Relaxed structures from a DFT study of an O vacancy holding one H in amorphous In-Ga-Zn oxide (In:Ga:Zn = 2:1:3)

They can include metastable forms and reference structures, such as a clean host or a free molecule. Learned potentials proposed many of the starting structures, and made any amorphous part.

A periodic cell (Ga12HIn24O89Zn36, charge +1), relaxed in r2SCAN:
162
Lattice="12.759 0 0 0 12.759 0 0 0 12.759" pbc="T T T"
O 10.005 3.608 0.011
O 3.269 2.117 0.143
Zn 4.669 3.468 0.116
O 7.302 4.665 0.172
Zn 9.26 0.261 0.426
O 5.645 0.499 0.472
Zn 10.564 5.505 0.503
Ga 12.117 9.217 0.61
Zn 1.297 11.601 0.594
Zn 11.595 2.652 0.744
O 3.404 4.888 0.65
Ga 8.367 3.326 0.802
O 10.938 10.632 0.901
Zn 6.513 11.514 0.937
In 1.286 4.953 1.075
O 0.988 9.786 1.114
O 6.007 7.069 1.181
O 5.33 9.977 1.269
O 11.471 7.727 1.414
Zn 2.283 8.459 1.351
Zn 1.836 1.89 1.48
O 12.037 4.602 1.506
Zn 9.535 7.941 1.73
Zn 6.352 5.271 1.784
O 9.275 6.041 1.897
O 1.175 0.16 1.959
O 5.417 3.428 1.969
O 1.605 6.764 2.178
O 9.153 12.487 2.266
In 5.782 1.35 2.393
Zn 5.723 8.451 2.449
O 8.165 2.55 2.468
Ga 10.192 11.021 2.549
Zn 4.287 10.777 2.626
O 11.476 2.017 2.691
O 1.692 3.552 2.681
Zn 12.508 7.328 2.95
O 9.303 9.455 2.916
O 5.871 11.975 2.905
O 3.687 1.423 2.983
O 3.518 8.581 2.972
Zn 9.683 1.387 3.062
In 3.714 3.603 3.183
Zn 12.633 0.522 3.321
Ga 2.947 6.85 3.434
In 11.741 4.05 3.51
Ga 8.85 5.748 3.607
O 7.107 5.101 3.678
O 4.206 5.6 3.802
O 2.899 11.185 3.769
O 11.331 11.65 3.926
O 0.219 8.948 3.952
Ga 2.856 0.239 4.111
O 6.559 8.239 4.139
O 12.25 5.955 4.215
O 6.358 1.496 4.436
O 9.694 4.32 4.526
Zn 5.982 6.437 4.546
In 7.855 3.06 4.576
In 2.139 9.433 4.691
O 1.28 0.927 4.81
In 8.468 8.969 4.771
O 9.198 7.032 4.866
Ga 11.989 10.099 4.938
In 6.164 12.117 4.937
O 9.389 1.414 5.038
O 2.312 7.2 5.128
O 8.021 11.069 5.211
O 12.323 3.266 5.297
O 3.592 3.331 5.365
O 4.085 0.144 5.595
In 9.842 12.128 5.646
In 1.529 3.025 5.683
O 10.395 9.878 5.824
Zn 3.559 5.463 5.948
In 0.499 6.398 5.948
O 0.656 10.838 5.867
Zn 10.908 2.212 6.03
Zn 9.974 5.742 6.094
In 5.181 2.022 6.171
O 6.701 3.468 6.272
O 5.551 10.237 6.292
O 5.2 6.447 6.365
Zn 0.663 0.007 6.494
O 11.482 0.335 6.626
Zn 4.787 8.42 6.7
O 2.961 9.478 6.654
O 1.871 4.988 6.84
O 0.006 8.246 7.001
O 6.389 12.742 7.028
Zn 6.632 5.149 7.148
O 11.543 5.792 7.14
H 7.98 8.502 7.137
In 3.865 11.345 7.064
In 7.376 10.828 7.281
O 0.986 2.104 7.472
O 8.549 5.542 7.551
O 9.338 11.566 7.746
In 1.022 9.92 7.768
O 10.684 2.798 7.888
Zn 10.44 9.876 7.853
O 2.055 12.184 7.936
O 4.539 1.833 8.184
Ga 11.789 7.235 8.23
Zn 8.33 7.359 8.39
Zn 9.375 4.047 8.46
Ga 12.366 2.759 8.642
O 5.24 8.194 8.624
In 10.918 0.06 8.658
In 2.499 1.458 8.707
O 11.964 10.842 8.682
Zn 5.601 0.262 8.796
O 10.237 8.11 8.755
Zn 1.806 5.035 8.92
O 5.792 4.977 8.917
O 4.398 11.163 9.14
O 7.261 10.245 9.225
Ga 4.898 6.567 9.377
Zn 4.709 3.387 9.485
O 0.278 6.833 9.472
O 12.414 1.183 9.619
O 0.197 4.121 9.624
Ga 5.531 9.751 9.617
O 2.786 3.386 9.734
O 3.102 6.321 9.737
O 1.772 9.611 9.684
O 9.45 0.668 10.007
O 8.724 3.55 10.168
O 7.992 6.925 10.326
In 2.331 11.474 10.349
O 6.501 0.098 10.375
In 8.249 11.727 10.368
O 2.817 0.709 10.593
O 9.871 10.275 10.722
Zn 11.85 10.625 10.66
In 7.154 4.819 10.817
Zn 12.352 5.45 10.815
In 9.972 7.948 10.916
In 1.214 8 10.902
Ga 9.522 2.179 11.206
O 5.645 3.207 11.185
O 5.444 6.315 11.185
Zn 2.11 2.632 11.386
O 5.698 9.303 11.362
Zn 12.544 0.847 11.546
O 10.745 6.14 11.478
O 12.094 8.844 11.529
O 0.443 11.771 11.503
Zn 6.419 1.464 11.652
In 3.422 6.192 11.866
O 1.189 5.996 11.964
In 6.82 7.694 12.109
O 10.769 1.145 12.32
O 2.916 8.214 12.261
Zn 3.869 0.374 12.394
Zn 4.188 9.73 12.441
O 3.133 11.345 12.371
O 8.136 1.791 12.465
O 8.044 11.587 12.539
O 0.589 2.417 12.572
Zn 9.339 10.207 12.633
O 8.761 8.36 12.688

A periodic cell (Ga12HIn24O89Zn36, charge +1), relaxed in HSE06:
162
Lattice="12.759 0 0 0 12.759 0 0 0 12.759" pbc="T T T"
O 10.015 3.604 0.01
O 3.274 2.096 0.132
Zn 4.654 3.464 0.126
O 7.306 4.642 0.176
Zn 9.259 0.256 0.431
O 5.639 0.5 0.491
Zn 10.57 5.496 0.507
O 3.392 4.897 0.592
Ga 12.103 9.226 0.625
Zn 1.286 11.595 0.582
Zn 11.605 2.654 0.738
Ga 8.388 3.323 0.806
O 10.921 10.631 0.912
Zn 6.506 11.519 0.953
In 1.297 4.977 1.071
O 0.981 9.781 1.105
O 6.045 7.07 1.167
Zn 2.275 8.455 1.345
O 5.317 9.986 1.273
O 11.47 7.745 1.439
Zn 1.83 1.893 1.458
O 12.057 4.606 1.51
Zn 9.532 7.939 1.721
Zn 6.37 5.265 1.781
O 1.16 0.166 1.934
O 9.283 6.039 1.907
O 5.393 3.415 1.987
O 1.615 6.767 2.182
O 9.163 12.496 2.271
In 5.718 1.334 2.407
Zn 5.751 8.451 2.422
O 8.21 2.588 2.483
O 1.717 3.561 2.635
Ga 10.179 11.023 2.557
O 11.485 2.029 2.688
Zn 4.284 10.756 2.663
O 9.282 9.461 2.909
O 5.849 11.973 2.935
O 3.666 1.421 3.012
Zn 12.516 7.333 2.964
O 3.507 8.593 2.973
Zn 9.695 1.393 3.072
In 3.703 3.601 3.2
Zn 12.65 0.537 3.314
Ga 2.943 6.87 3.443
In 11.744 4.055 3.507
Ga 8.85 5.746 3.61
O 7.107 5.109 3.677
O 4.179 5.601 3.813
O 2.89 11.186 3.801
O 11.318 11.646 3.932
O 0.22 8.96 3.965
O 6.563 8.242 4.126
Ga 2.864 0.234 4.15
O 12.278 5.943 4.217
O 6.354 1.498 4.424
O 9.695 4.326 4.53
Zn 5.981 6.446 4.546
In 7.856 3.058 4.562
In 2.125 9.441 4.704
O 1.287 0.923 4.827
In 8.465 8.97 4.757
O 9.186 7.037 4.862
Ga 11.984 10.109 4.942
In 6.184 12.127 4.95
O 9.385 1.41 5.043
O 2.302 7.218 5.129
O 8.025 11.064 5.21
O 12.337 3.24 5.268
O 3.577 3.313 5.365
O 4.104 0.139 5.617
In 1.522 3.023 5.709
In 9.838 12.129 5.65
O 10.393 9.875 5.817
Zn 3.554 5.472 5.929
In 0.499 6.409 5.949
O 0.644 10.833 5.885
Zn 10.906 2.217 6.034
Zn 9.969 5.747 6.094
In 5.183 2.024 6.158
O 6.697 3.46 6.245
O 5.554 10.239 6.304
O 5.204 6.441 6.365
Zn 0.651 0.004 6.502
O 11.467 0.337 6.637
Zn 4.786 8.42 6.717
O 2.955 9.486 6.655
O 1.867 4.991 6.817
O 0.022 8.247 7.012
O 6.425 12.732 7.019
O 11.547 5.824 7.127
H 8.006 8.549 7.14
In 3.867 11.332 7.066
Zn 6.633 5.127 7.152
In 7.386 10.81 7.275
O 0.999 2.106 7.491
O 8.548 5.538 7.552
O 9.338 11.563 7.726
In 1.019 9.919 7.772
Zn 10.439 9.873 7.845
O 10.697 2.836 7.876
O 2.067 12.188 7.928
O 4.559 1.826 8.167
Ga 11.799 7.244 8.236
Zn 8.353 7.345 8.403
Zn 9.369 4.042 8.481
Ga 12.367 2.759 8.648
O 5.251 8.185 8.632
In 10.899 0.049 8.655
In 2.532 1.446 8.686
O 11.956 10.845 8.681
Zn 5.634 0.254 8.78
O 10.246 8.106 8.77
Zn 1.828 5.007 8.906
O 5.811 4.967 8.926
O 4.402 11.156 9.126
O 7.251 10.275 9.223
Ga 4.918 6.555 9.378
Zn 4.721 3.375 9.49
O 0.275 6.869 9.491
O 12.365 1.187 9.612
O 0.198 4.137 9.601
Ga 5.534 9.751 9.611
O 2.796 3.358 9.716
O 3.128 6.288 9.715
O 1.75 9.625 9.688
O 9.438 0.653 10.004
O 8.714 3.542 10.183
O 7.994 6.909 10.34
In 2.308 11.477 10.348
O 6.5 0.107 10.38
In 8.236 11.729 10.385
O 2.804 0.697 10.568
O 9.854 10.274 10.72
Zn 11.837 10.62 10.656
In 7.146 4.803 10.836
Zn 12.371 5.465 10.81
In 9.972 7.938 10.924
In 1.187 8.028 10.923
Ga 9.514 2.164 11.208
O 5.645 3.203 11.194
O 5.444 6.31 11.185
Zn 2.118 2.605 11.375
O 5.698 9.288 11.35
Zn 12.527 0.847 11.534
O 10.759 6.149 11.485
O 12.08 8.854 11.548
O 0.433 11.773 11.493
Zn 6.428 1.463 11.667
In 3.408 6.207 11.831
O 1.188 6.025 11.969
In 6.823 7.689 12.09
O 2.908 8.217 12.248
O 10.756 1.146 12.312
O 3.127 11.338 12.345
Zn 3.873 0.358 12.379
Zn 4.195 9.73 12.432
O 8.142 1.791 12.478
O 0.585 2.408 12.547
O 8.039 11.583 12.547
Zn 9.334 10.202 12.626
O 8.759 8.355 12.676

A periodic cell (Ga12HIn24O89Zn36, charge -1), relaxed in r2SCAN:
162
Lattice="12.759 0 0 0 12.759 0 0 0 12.759" pbc="T T T"
O 9.988 3.586 0.03
Zn 4.651 3.455 0.12
O 3.255 2.102 0.171
O 7.275 4.64 0.199
Zn 9.242 0.208 0.394
O 5.624 0.485 0.467
Zn 10.541 5.492 0.527
O 3.369 4.872 0.621
Ga 12.065 9.23 0.629
Zn 1.281 11.583 0.6
Zn 11.583 2.633 0.789
Ga 8.349 3.312 0.833
O 10.86 10.62 0.9
Zn 6.537 11.527 0.946
In 1.263 4.957 1.082
O 5.929 7.051 1.147
O 0.948 9.775 1.118
Zn 2.268 8.47 1.345
O 5.344 10.001 1.286
O 11.455 7.723 1.428
Zn 1.825 1.889 1.508
O 12.018 4.594 1.515
Zn 9.517 7.954 1.735
Zn 6.328 5.278 1.799
O 1.081 0.182 1.893
O 9.24 6.055 1.888
O 5.389 3.426 1.966
O 1.595 6.775 2.171
O 9.101 12.489 2.238
In 5.738 1.339 2.398
Zn 5.7 8.441 2.426
O 8.172 2.57 2.497
Ga 10.132 11.029 2.572
O 11.436 2.018 2.725
O 1.672 3.558 2.687
Zn 4.323 10.814 2.668
O 9.311 9.432 2.949
O 3.633 1.418 2.978
Zn 12.498 7.358 2.97
O 3.503 8.599 2.954
O 5.861 12.007 2.962
Zn 9.636 1.357 3.106
In 3.697 3.599 3.187
Zn 12.592 0.488 3.309
Ga 2.93 6.874 3.438
In 11.717 4.045 3.523
Ga 8.838 5.786 3.613
O 7.093 5.142 3.664
O 2.854 11.211 3.72
O 4.168 5.6 3.777
O 11.339 11.689 3.858
O 0.185 8.99 3.955
O 6.567 8.185 4.069
Ga 2.862 0.246 4.166
O 12.303 5.939 4.194
O 6.305 1.605 4.393
O 9.695 4.328 4.478
In 7.821 3.114 4.585
Zn 5.941 6.436 4.582
In 2.113 9.479 4.681
O 1.256 0.943 4.796
In 8.458 8.964 4.799
O 9.258 7.016 4.891
Ga 11.984 10.205 4.912
O 8.057 11.208 5.048
In 6.23 12.174 5.037
O 9.354 1.468 5.079
O 2.277 7.268 5.111
O 12.297 3.281 5.331
O 3.561 3.342 5.358
O 4.041 0.161 5.643
In 1.507 3.024 5.681
O 0.685 10.871 5.846
In 9.715 12.157 5.784
In 0.508 6.433 5.942
O 10.45 10.002 5.867
Zn 10.928 2.162 6.019
Zn 3.549 5.411 5.951
Zn 10.014 5.646 6.087
In 5.206 2.091 6.189
O 6.605 3.68 6.201
O 5.051 6.527 6.335
O 5.53 10.331 6.351
Zn 0.671 0.022 6.493
O 11.479 0.284 6.601
Zn 4.637 8.445 6.722
O 2.924 9.532 6.656
O 1.856 4.987 6.833
O 6.443 0.407 6.881
O 12.753 8.254 7.026
O 11.604 5.785 7.111
In 3.862 11.385 7.141
Zn 6.731 5.312 7.19
In 7.527 9.963 7.154
O 1.031 2.08 7.478
O 8.775 5.221 7.567
H 7.107 7.091 7.559
In 0.989 9.944 7.766
O 10.745 2.558 7.948
Zn 10.384 9.881 7.88
O 9.275 11.587 7.899
O 2.018 12.186 7.964
O 4.536 1.89 8.216
Ga 11.754 7.225 8.217
Zn 9.42 3.763 8.526
Zn 8.388 6.963 8.521
Zn 5.902 0.411 8.639
In 10.931 0.089 8.659
In 2.545 1.427 8.735
Ga 12.436 2.689 8.674
O 10.142 8.019 8.739
O 5.044 8.246 8.659
O 11.94 10.822 8.685
Zn 1.797 5.012 8.907
O 5.783 4.975 8.918
O 7.126 10.281 9.14
O 4.26 11.14 9.231
Ga 4.878 6.569 9.351
Zn 4.683 3.416 9.492
O 0.211 6.848 9.5
O 0.16 4.134 9.582
Ga 5.444 9.781 9.64
O 12.495 1.122 9.652
O 3.079 6.285 9.727
O 1.69 9.604 9.7
O 2.753 3.377 9.761
O 9.501 0.665 10.073
O 8.681 3.462 10.225
In 8.273 11.703 10.167
O 6.526 0.114 10.303
In 2.315 11.452 10.365
O 8.034 6.781 10.472
O 2.757 0.704 10.648
Zn 11.834 10.607 10.649
O 9.844 10.218 10.676
In 7.125 4.769 10.85
Zn 12.346 5.435 10.818
In 9.979 7.925 10.941
In 1.174 7.998 10.919
O 5.624 3.176 11.195
O 5.416 6.313 11.166
Ga 9.524 2.151 11.283
Zn 2.098 2.616 11.412
O 5.697 9.287 11.373
O 10.753 6.12 11.51
O 0.416 11.739 11.52
Zn 12.552 0.829 11.588
Zn 6.425 1.419 11.642
O 12.053 8.837 11.552
In 3.406 6.197 11.855
O 1.169 6.004 11.968
In 6.807 7.665 12.111
O 2.901 8.22 12.256
Zn 3.843 0.359 12.402
O 10.783 1.126 12.382
O 3.114 11.323 12.398
O 8 11.599 12.443
O 8.113 1.77 12.511
Zn 4.201 9.726 12.466
O 0.565 2.447 12.579
Zn 9.281 10.223 12.579
O 8.741 8.368 12.695

A periodic cell (Ga12HIn24O89Zn36, charge -1), relaxed in HSE06:
162
Lattice="12.759 0 0 0 12.759 0 0 0 12.759" pbc="T T T"
O 10.005 3.584 0.011
Zn 4.638 3.451 0.118
O 3.262 2.077 0.161
O 7.284 4.62 0.197
Zn 9.236 0.203 0.402
O 5.619 0.479 0.468
Zn 10.55 5.486 0.531
O 3.353 4.876 0.55
Zn 1.279 11.573 0.591
Ga 12.044 9.244 0.652
Zn 11.594 2.633 0.784
Ga 8.378 3.314 0.83
O 10.83 10.617 0.918
Zn 6.522 11.523 0.951
In 1.274 4.979 1.077
O 5.968 7.045 1.134
O 0.937 9.768 1.11
Zn 2.255 8.461 1.339
O 5.331 10.001 1.29
Zn 1.822 1.888 1.49
O 12.037 4.596 1.52
O 11.45 7.742 1.459
Zn 9.511 7.959 1.735
Zn 6.35 5.265 1.792
O 1.083 0.179 1.879
O 9.25 6.056 1.894
O 5.364 3.41 1.972
O 1.599 6.776 2.176
O 9.104 12.499 2.247
In 5.651 1.312 2.397
Zn 5.722 8.431 2.401
O 8.259 2.635 2.51
O 1.701 3.569 2.639
Ga 10.109 11.03 2.591
O 11.458 2.027 2.724
Zn 4.315 10.773 2.708
O 3.602 1.415 3.008
Zn 12.502 7.367 2.991
O 3.49 8.608 2.951
O 9.284 9.436 2.959
O 5.823 12.003 2.985
Zn 9.659 1.362 3.114
In 3.689 3.599 3.197
Zn 12.605 0.483 3.299
Ga 2.922 6.894 3.448
In 11.716 4.05 3.523
Ga 8.84 5.78 3.612
O 7.093 5.154 3.659
O 4.138 5.601 3.787
O 2.852 11.204 3.767
O 11.345 11.684 3.846
O 0.177 9.005 3.975
O 6.548 8.2 4.069
Ga 2.871 0.235 4.209
O 12.325 5.929 4.199
O 6.298 1.62 4.348
O 9.704 4.34 4.485
In 7.825 3.111 4.562
Zn 5.939 6.446 4.58
In 2.09 9.484 4.704
O 1.266 0.934 4.821
In 8.434 8.967 4.805
O 9.235 7.022 4.883
Ga 11.974 10.225 4.92
O 8.059 11.229 5.026
In 6.243 12.19 5.039
O 9.356 1.471 5.083
O 2.259 7.288 5.11
O 12.316 3.261 5.306
O 3.549 3.327 5.353
O 4.066 0.158 5.671
In 1.506 3.012 5.705
In 9.686 12.168 5.81
Zn 3.549 5.407 5.929
In 0.506 6.434 5.947
O 10.446 10.027 5.874
O 0.671 10.865 5.872
Zn 10.929 2.167 6.024
Zn 10.004 5.663 6.086
In 5.22 2.102 6.158
O 6.612 3.681 6.164
O 5.049 6.521 6.334
O 5.529 10.362 6.37
Zn 0.656 0.018 6.508
O 11.46 0.284 6.615
Zn 4.621 8.436 6.743
O 2.918 9.536 6.663
O 6.515 0.478 6.83
O 1.853 4.984 6.81
O 0.005 8.251 7.035
O 11.6 5.813 7.104
Zn 6.743 5.29 7.195
In 7.508 9.953 7.155
In 3.859 11.373 7.159
O 1.052 2.082 7.501
O 8.777 5.22 7.574
H 7.099 7.102 7.581
In 0.977 9.936 7.775
O 10.761 2.587 7.944
Zn 10.377 9.89 7.88
O 9.267 11.598 7.905
O 2.031 12.194 7.959
O 4.566 1.899 8.188
Ga 11.755 7.235 8.222
Zn 9.421 3.762 8.538
Zn 8.394 6.952 8.539
Zn 6.019 0.501 8.593
In 10.918 0.087 8.661
In 2.592 1.413 8.715
Ga 12.445 2.684 8.683
O 5.054 8.232 8.666
O 11.933 10.831 8.687
O 10.145 8.021 8.754
Zn 1.823 4.974 8.888
O 5.81 4.961 8.928
O 7.112 10.298 9.131
O 4.223 11.088 9.239
Ga 4.904 6.551 9.345
Zn 4.696 3.408 9.496
O 0.194 6.884 9.52
O 0.168 4.146 9.563
Ga 5.444 9.771 9.64
O 12.456 1.123 9.652
O 2.766 3.343 9.747
O 3.11 6.239 9.696
O 1.643 9.611 9.712
O 9.495 0.653 10.075
O 8.675 3.449 10.231
In 8.269 11.695 10.172
O 6.546 0.136 10.274
In 2.308 11.442 10.364
O 8.037 6.758 10.49
O 2.755 0.685 10.62
Zn 11.829 10.601 10.646
O 9.83 10.216 10.674
Zn 12.358 5.446 10.807
In 7.127 4.754 10.861
In 9.978 7.917 10.95
In 1.133 8.022 10.95
O 5.631 3.168 11.199
O 5.414 6.309 11.162
Ga 9.522 2.139 11.286
Zn 2.106 2.583 11.402
O 5.705 9.272 11.368
O 10.766 6.131 11.517
O 0.414 11.737 11.515
Zn 12.535 0.819 11.584
Zn 6.442 1.412 11.646
O 12.028 8.847 11.578
In 3.389 6.209 11.81
O 1.163 6.031 11.97
In 6.811 7.653 12.096
O 2.889 8.219 12.243
Zn 3.845 0.341 12.377
O 10.772 1.122 12.381
O 3.113 11.311 12.378
O 7.991 11.596 12.445
O 8.12 1.771 12.523
Zn 4.207 9.717 12.458
O 0.565 2.43 12.558
Zn 9.27 10.217 12.572
O 8.738 8.362 12.685

A periodic cell (Ga12HIn24O89Zn36, charge +1), relaxed in r2SCAN:
162
Lattice="12.759 0 0 0 12.759 0 0 0 12.759" pbc="T T T"
O 9.974 3.609 0.042
O 3.237 2.153 0.138
Zn 4.664 3.471 0.109
O 7.287 4.646 0.206
Zn 9.262 0.238 0.386
O 5.637 0.532 0.472
Zn 10.508 5.504 0.512
Zn 1.307 11.639 0.627
O 3.386 4.886 0.72
Ga 12.106 9.262 0.652
Zn 11.577 2.663 0.753
Ga 8.339 3.295 0.826
O 10.895 10.651 0.912
Zn 6.536 11.56 0.926
In 1.246 5.009 1.105
O 5.972 7.06 1.184
O 0.962 9.842 1.183
O 5.356 10.019 1.283
Zn 1.776 1.94 1.445
O 11.475 7.759 1.447
Zn 2.259 8.514 1.388
O 12 4.627 1.51
Zn 6.348 5.278 1.809
Zn 9.539 7.978 1.759
O 9.233 6.08 1.893
O 1.204 0.204 1.996
O 5.417 3.453 1.962
O 1.601 6.808 2.217
O 9.121 12.501 2.236
In 5.815 1.395 2.407
Zn 5.708 8.468 2.417
O 8.093 2.518 2.493
Zn 4.313 10.842 2.632
Ga 10.161 11.048 2.573
O 11.438 2.032 2.697
O 1.624 3.574 2.684
O 5.883 12.039 2.902
O 3.715 1.494 2.994
Zn 12.497 7.37 2.99
O 3.523 8.632 2.985
O 9.338 9.459 2.981
Zn 9.649 1.375 3.085
In 3.664 3.671 3.082
Zn 12.606 0.538 3.32
In 11.736 4.066 3.509
Ga 2.951 6.911 3.462
Ga 8.84 5.769 3.607
O 7.101 5.113 3.707
O 2.894 11.236 3.746
O 4.196 5.636 3.778
O 11.341 11.703 3.902
O 0.242 8.967 4.01
Ga 2.838 0.293 4.067
O 6.574 8.246 4.099
O 12.295 5.965 4.235
O 6.356 1.516 4.505
O 9.693 4.33 4.505
Zn 5.96 6.454 4.549
In 7.854 3.086 4.612
In 2.165 9.508 4.713
O 1.272 0.98 4.8
O 9.24 7.022 4.874
In 8.552 8.983 4.855
Ga 12.017 10.188 4.924
In 6.213 12.17 4.941
O 9.363 1.46 5.069
H 5.846 9.223 5.05
O 8.046 11.206 5.127
O 2.37 7.27 5.184
O 12.279 3.296 5.311
O 3.519 3.415 5.302
O 4.08 0.196 5.565
In 1.479 3.061 5.673
In 9.8 12.16 5.724
O 5.469 9.802 5.803
Zn 3.537 5.439 5.93
O 10.456 9.973 5.86
O 0.694 10.893 5.859
Zn 10.899 2.218 6.044
In 0.52 6.464 5.968
In 5.037 2.143 6.074
Zn 10.03 5.722 6.069
O 6.648 3.479 6.286
O 5.17 6.405 6.368
Zn 0.68 0.056 6.485
O 11.48 0.346 6.635
O 2.95 9.558 6.725
Zn 4.529 8.282 6.795
O 1.853 5.015 6.856
O 0.033 8.277 7.05
In 3.926 11.388 7.061
O 6.065 12.01 7.101
Zn 6.6 5.159 7.163
O 11.559 5.821 7.156
In 7.45 10.256 7.168
O 1.008 2.117 7.469
O 8.555 5.49 7.526
In 1.014 9.994 7.789
O 9.266 11.575 7.837
O 10.716 2.798 7.909
Zn 10.402 9.904 7.891
O 2.083 12.204 7.914
O 4.6 1.771 8.124
Ga 11.796 7.262 8.249
Zn 9.375 3.996 8.473
Zn 8.477 7.097 8.594
O 5.193 8.156 8.644
In 10.934 0.066 8.668
In 2.532 1.433 8.694
Ga 12.401 2.757 8.661
O 11.955 10.851 8.697
Zn 5.623 0.163 8.757
O 10.205 8.094 8.777
Zn 1.829 5.024 8.933
O 5.793 4.966 8.942
O 7.233 10.152 9.235
O 4.33 11.091 9.199
Ga 4.878 6.533 9.434
Zn 4.752 3.326 9.463
O 0.249 6.836 9.513
O 12.458 1.169 9.615
O 2.825 3.359 9.689
O 0.239 4.1 9.671
O 1.713 9.632 9.721
Ga 5.507 9.718 9.654
O 3.08 6.319 9.799
O 9.482 0.683 10.018
O 8.72 3.544 10.181
In 8.285 11.7 10.212
O 6.572 0.127 10.294
O 8.005 6.835 10.445
In 2.371 11.461 10.389
O 2.841 0.71 10.597
O 9.903 10.263 10.715
Zn 11.889 10.636 10.679
Zn 12.361 5.439 10.838
In 7.136 4.776 10.864
In 1.223 7.995 10.918
In 10.046 7.99 10.989
Ga 9.52 2.175 11.22
O 5.641 3.174 11.188
O 5.432 6.282 11.229
Zn 2.097 2.641 11.353
O 5.661 9.236 11.389
Zn 12.543 0.854 11.546
O 10.755 6.142 11.497
O 0.464 11.787 11.534
Zn 6.431 1.418 11.632
O 12.111 8.859 11.575
In 3.43 6.218 11.947
O 1.196 6.007 11.992
In 6.834 7.674 12.139
O 10.777 1.159 12.331
O 2.899 8.237 12.306
Zn 3.855 0.407 12.423
O 3.142 11.364 12.423
O 8.13 1.786 12.468
Zn 4.194 9.744 12.481
O 8.018 11.615 12.454
O 0.569 2.441 12.554
Zn 9.306 10.249 12.612
O 8.767 8.387 12.71

A periodic cell (Ga12HIn24O89Zn36, charge +1), relaxed in HSE06:
162
Lattice="12.759 0 0 0 12.759 0 0 0 12.759" pbc="T T T"
O 3.244 2.132 0.129
Zn 4.651 3.471 0.113
O 9.977 3.607 0.061
O 7.284 4.617 0.208
Zn 9.266 0.231 0.394
O 5.638 0.539 0.485
Zn 10.509 5.496 0.521
O 3.374 4.898 0.647
Zn 1.3 11.632 0.613
Zn 11.585 2.666 0.749
Ga 12.085 9.277 0.681
Ga 8.348 3.283 0.832
O 10.863 10.646 0.94
Zn 6.53 11.568 0.942
In 1.261 5.031 1.097
O 6.018 7.061 1.172
O 0.957 9.837 1.166
O 5.347 10.026 1.291
Zn 1.774 1.943 1.425
Zn 2.252 8.51 1.383
O 12.025 4.634 1.515
O 11.464 7.783 1.483
Zn 6.362 5.272 1.805
Zn 9.526 7.984 1.767
O 9.236 6.083 1.904
O 1.185 0.211 1.964
O 5.391 3.449 1.975
O 1.607 6.81 2.218
O 9.124 12.509 2.243
In 5.778 1.392 2.417
Zn 5.737 8.466 2.395
O 8.099 2.529 2.501
O 1.654 3.585 2.638
Ga 10.128 11.043 2.6
O 11.439 2.044 2.695
Zn 4.317 10.823 2.673
O 5.864 12.046 2.923
O 3.708 1.49 3.017
Zn 12.506 7.378 3.008
O 3.508 8.641 2.985
O 9.3 9.46 3.002
Zn 9.652 1.38 3.095
In 3.658 3.661 3.106
Zn 12.614 0.543 3.306
In 11.738 4.074 3.504
Ga 2.944 6.928 3.469
Ga 8.838 5.766 3.611
O 7.101 5.113 3.708
O 4.165 5.632 3.787
O 2.888 11.24 3.774
O 11.335 11.701 3.902
O 0.249 8.985 4.019
Ga 2.853 0.292 4.103
O 6.563 8.24 4.093
O 12.317 5.956 4.239
O 6.35 1.52 4.499
O 9.693 4.332 4.502
Zn 5.955 6.453 4.549
In 7.856 3.081 4.603
In 2.159 9.515 4.728
O 1.282 0.979 4.809
O 9.231 7.021 4.87
In 8.529 8.975 4.882
Ga 12.017 10.202 4.927
In 6.238 12.184 4.945
H 5.821 9.227 5.032
O 9.363 1.468 5.074
O 8.061 11.246 5.11
O 2.359 7.282 5.184
O 12.297 3.277 5.28
O 3.51 3.395 5.31
O 4.095 0.198 5.583
In 1.476 3.054 5.696
In 9.802 12.166 5.732
O 5.426 9.799 5.767
Zn 3.532 5.443 5.911
O 10.464 9.984 5.86
O 0.688 10.89 5.877
Zn 10.902 2.227 6.042
In 0.519 6.47 5.97
In 5.042 2.142 6.068
Zn 10.022 5.729 6.071
O 6.651 3.466 6.268
O 5.171 6.39 6.37
Zn 0.675 0.052 6.487
O 11.473 0.352 6.641
O 2.942 9.566 6.731
O 1.847 5.014 6.831
Zn 4.546 8.287 6.792
O 11.561 5.856 7.144
O 0.051 8.278 7.059
In 3.933 11.376 7.053
O 6.066 11.981 7.087
Zn 6.603 5.134 7.166
In 7.473 10.251 7.163
O 1.023 2.12 7.486
O 8.557 5.478 7.536
In 1.016 9.992 7.794
O 9.274 11.583 7.826
O 10.73 2.83 7.896
Zn 10.407 9.908 7.882
O 2.102 12.21 7.9
O 4.618 1.763 8.111
Ga 11.805 7.277 8.253
Zn 9.364 3.975 8.49
Zn 8.51 7.068 8.62
O 5.202 8.149 8.643
Zn 5.643 0.141 8.743
In 10.924 0.059 8.663
In 2.562 1.419 8.673
Ga 12.404 2.76 8.662
O 11.955 10.856 8.698
O 10.21 8.093 8.795
Zn 1.855 4.991 8.914
O 5.812 4.954 8.949
O 7.226 10.184 9.224
O 4.331 11.078 9.187
Ga 4.9 6.522 9.427
Zn 4.762 3.314 9.467
O 0.231 6.89 9.542
O 12.416 1.18 9.61
O 0.235 4.131 9.634
Ga 5.514 9.715 9.644
O 2.832 3.329 9.674
O 1.692 9.648 9.73
O 3.106 6.282 9.766
O 9.48 0.666 10.017
O 8.716 3.533 10.199
In 8.278 11.699 10.228
O 6.585 0.14 10.286
In 2.366 11.462 10.387
O 8 6.807 10.456
O 2.838 0.696 10.572
O 9.893 10.262 10.72
Zn 11.883 10.638 10.677
Zn 12.377 5.461 10.831
In 7.131 4.762 10.88
In 1.188 8.034 10.952
In 10.062 7.991 11.005
Ga 9.512 2.155 11.22
O 5.643 3.169 11.193
O 5.428 6.283 11.224
Zn 2.111 2.608 11.345
O 5.669 9.225 11.376
Zn 12.53 0.857 11.536
O 10.764 6.153 11.507
O 0.461 11.794 11.524
Zn 6.442 1.416 11.64
O 12.091 8.877 11.605
In 3.411 6.232 11.898
O 1.19 6.043 11.995
In 6.838 7.667 12.12
O 10.768 1.163 12.324
O 2.893 8.242 12.293
Zn 3.861 0.39 12.42
O 3.144 11.356 12.399
O 8.138 1.78 12.475
O 0.568 2.438 12.53
Zn 4.207 9.74 12.474
O 8.014 11.611 12.463
Zn 9.295 10.24 12.611
O 8.766 8.379 12.699
